Relaxed structures: CH on Bi2Te3

In the stack, the two sheets are strained by up to about 3% to share a cell.

The stack (Bi14C42H42Te21), relaxed in r2SCAN+rVV10:
119
Lattice="11.5685 0 0 -5.7842 10.0186 0 0 0 27.1652" pbc="T T F"
Te 0 0 7.001
Te 7.437 1.431 7.001
Te 3.305 2.862 7.001
Te -0.826 4.294 7.001
Te 6.611 5.725 7.001
Te 2.479 7.156 7.001
Te -1.653 8.587 7.001
Bi 4.958 0.954 8.72
Bi 0.826 2.385 8.72
Bi 8.263 3.817 8.72
Bi 4.132 5.248 8.72
Bi 0 6.679 8.72
Bi -4.132 8.11 8.72
Bi 3.305 9.542 8.72
Te 2.479 0.477 10.777
Te 9.916 1.908 10.777
Te 5.784 3.34 10.777
Te 1.653 4.771 10.777
Te -2.479 6.202 10.777
Te 4.958 7.633 10.777
Te 0.826 9.064 10.777
Bi 0 0 12.834
Bi 7.437 1.431 12.834
Bi 3.305 2.862 12.834
Bi -0.826 4.294 12.834
Bi 6.611 5.725 12.834
Bi 2.479 7.156 12.834
Bi -1.653 8.587 12.834
Te 4.958 0.954 14.555
Te 0.826 2.385 14.554
Te 8.264 3.816 14.554
Te 4.131 5.248 14.555
Te 0 6.679 14.555
Te -4.132 8.11 14.554
Te 3.305 9.542 14.554
H 4.166 0.17 17.493
H 1.687 0.647 17.492
H 10.777 1.124 17.492
H 8.298 1.601 17.492
H 5.819 2.079 17.493
H 3.34 2.555 17.491
H 0.861 3.033 17.495
H -1.618 3.51 17.492
H 7.471 3.987 17.494
H 4.993 4.463 17.493
H 2.513 4.941 17.492
H 0.034 5.417 17.493
H -2.444 5.895 17.492
H 6.645 6.372 17.492
H 4.166 6.849 17.492
H 1.687 7.326 17.492
H -0.792 7.804 17.493
H -3.27 8.28 17.494
H 5.819 8.758 17.492
H 3.34 9.234 17.495
H 0.861 9.711 17.492
C 4.166 0.17 18.6
C 1.687 0.647 18.599
C 10.777 1.124 18.599
C 8.298 1.601 18.599
C 5.819 2.079 18.6
C 3.34 2.556 18.599
C 0.861 3.033 18.601
C -1.618 3.51 18.599
C 7.471 3.987 18.6
C 4.993 4.463 18.6
C 2.513 4.94 18.599
C 0.035 5.418 18.6
C -2.445 5.895 18.599
C 6.645 6.372 18.599
C 4.166 6.849 18.599
C 1.687 7.326 18.599
C -0.792 7.803 18.6
C -3.27 8.28 18.6
C 5.819 8.758 18.6
C 3.34 9.234 18.601
C 0.861 9.712 18.599
C 0.31 0.17 19.059
C 9.4 0.647 19.06
C 6.921 1.124 19.059
C 4.442 1.601 19.06
C 1.963 2.078 19.06
C -0.516 2.555 19.06
C 8.573 3.032 19.059
C 6.094 3.51 19.06
C 3.615 3.987 19.059
C 1.136 4.464 19.06
C -1.343 4.941 19.06
C 7.747 5.418 19.06
C 5.268 5.895 19.059
C 2.789 6.372 19.059
C 0.31 6.849 19.059
C -2.169 7.326 19.06
C 6.921 7.803 19.059
C 4.442 8.28 19.06
C 1.963 8.757 19.06
C -0.516 9.234 19.06
C -2.995 9.711 19.06
H 0.31 0.17 20.166
H 9.4 0.647 20.166
H 6.921 1.124 20.166
H 4.442 1.601 20.166
H 1.963 2.078 20.166
H -0.517 2.555 20.166
H 8.573 3.032 20.166
H 6.094 3.509 20.166
H 3.615 3.987 20.166
H 1.136 4.464 20.166
H -1.343 4.941 20.166
H 7.747 5.418 20.166
H 5.268 5.895 20.166
H 2.789 6.372 20.166
H 0.31 6.849 20.166
H -2.169 7.326 20.166
H 6.92 7.803 20.166
H 4.442 8.28 20.166
H 1.962 8.757 20.166
H -0.516 9.234 20.166
H -2.995 9.712 20.166
